Relaxed surfaces of NbRb3Te4 (I-43m)

Miller indices refer to the conventional cell with roughly a = 8.8 Å. A slab's termination, or an adsorbate's site, needn't be the most stable one. Unless it was free, the lattice is the bulk crystal's, which may come from another functional.

A (110) slab (3 Nb, 9 Rb and 12 Te atoms), relaxed in r2SCAN+rVV10:
24
Lattice="7.5618 0 0 -2.5206 7.1293 0 0 0 34.4226" pbc="T T F"
Rb 4.718 1.152 8.242
Te 1.349 2.419 8.85
Te 5.011 3.467 10.827
Nb 2.396 3.582 10.951
Te 1.679 6.115 11.041
Rb -2.249 6.952 11.171
Te 1.642 2.394 13.19
Rb 5.14 1.932 14.033
Rb 0.196 5.465 14.214
Te 4.279 6.009 15.052
Nb 0.084 0.132 17.211
Te 2.713 0.172 17.211
Te -0.821 2.602 17.211
Rb 2.62 3.691 17.211
Te 4.279 6.009 19.371
Rb 0.196 5.465 20.208
Rb 5.14 1.932 20.389
Te 1.642 2.394 21.233
Rb -2.249 6.952 23.251
Te 1.679 6.115 23.382
Nb 2.396 3.582 23.471
Te 5.011 3.467 23.595
Te 1.349 2.419 25.572
Rb 4.718 1.152 26.18

A (110) slab (3 Nb, 9 Rb and 12 Te atoms), relaxed in r2SCAN+rVV10 with the first 8 atoms held:
24
Lattice="7.5618 0 0 -2.5206 7.1293 0 0 0 32.2733" pbc="T T F"
Nb 0 0 14.124
Te 2.632 0 14.124
Te -0.877 2.482 14.124
Rb 2.521 3.565 14.124
Te 4.164 5.888 16.273
Rb 5.041 1.782 17.211
Rb 0 5.347 17.211
Te 1.643 2.324 18.149
Rb 0.637 0.901 7.323
Te 5.651 4.339 8.091
Te 2.207 6.774 8.091
Nb 3.512 4.967 9.443
Te 2.025 2.864 10.035
Rb 5.549 1.978 10.84
Rb 0.015 5.891 10.84
Te 4.165 5.89 11.887
Te 5.257 3.751 20.058
Te 1.784 6.206 20.058
Nb 2.639 3.733 20.202
Rb 0.147 0.208 20.536
Te 1.991 2.816 22.597
Rb 5.834 3.554 23.601
Rb 1.407 6.685 23.601
Te 0.135 0.191 24.027

A (100) slab (3 Nb, 9 Rb and 12 Te atoms), relaxed in r2SCAN+rVV10 with the first 8 atoms held:
24
Lattice="8.7316 0 0 0 8.7316 0 0 0 27.6712" pbc="T T F"
Te 5.886 2.846 12.316
Te 2.846 5.886 12.316
Rb 0 0 13.836
Rb 4.366 0 13.836
Rb 0 4.366 13.836
Nb 4.366 4.366 13.836
Te 2.846 2.846 15.355
Te 5.886 5.886 15.355
Te 7.217 1.515 8.067
Te 1.515 7.217 8.067
Rb 4.366 4.366 9.427
Nb 0 0 9.549
Rb 4.366 0 9.638
Rb 0 4.366 9.638
Te 1.547 1.547 11.059
Te 7.184 7.184 11.059
Te 7.184 1.547 16.612
Te 1.547 7.184 16.612
Rb 4.366 0 18.033
Rb 0 4.366 18.033
Nb 0 0 18.122
Rb 4.366 4.366 18.244
Te 1.515 1.515 19.604
Te 7.217 7.217 19.604

A (111) slab (5 Nb, 15 Rb and 20 Te atoms), relaxed in r2SCAN+rVV10 with the first 16 atoms held:
40
Lattice="12.3484 0 0 6.1742 10.694 0 0 0 29.4922" pbc="T T F"
Te 12.348 2.482 12.991
Te 8.323 9.453 12.991
Te 16.373 9.453 12.991
Nb 0 0 13.869
Rb 6.174 0 13.869
Rb 3.087 5.347 13.869
Rb 9.261 5.347 13.869
Te 12.348 7.129 13.98
Te 4.025 2.324 15.512
Te 8.323 2.324 15.512
Te 6.174 6.046 15.512
Nb 6.174 3.565 16.389
Rb 12.348 3.565 16.389
Rb 9.261 8.912 16.389
Rb 15.435 8.912 16.389
Te 0 0 16.501
Te 3.999 2.309 8.136
Te 8.349 2.309 8.136
Te 6.174 6.076 8.136
Rb 12.348 3.631 8.675
Rb 9.319 8.878 8.675
Rb 15.378 8.878 8.675
Nb 6.174 3.565 8.924
Te 10.203 5.891 10.467
Te 14.493 5.891 10.467
Te 12.348 9.606 10.467
Nb 12.348 7.129 11.351
Rb 3.216 1.857 11.57
Rb 9.132 1.857 11.57
Te 6.174 3.565 11.593
Rb 6.174 6.98 11.57
Te 10.137 5.853 18.095
Te 14.56 5.853 18.095
Te 12.348 9.683 18.095
Nb 12.348 7.129 18.912
Rb 3.192 1.843 18.953
Rb 9.156 1.843 18.953
Te 6.174 3.565 18.993
Rb 6.174 7.008 18.953
Te 12.348 7.129 21.44
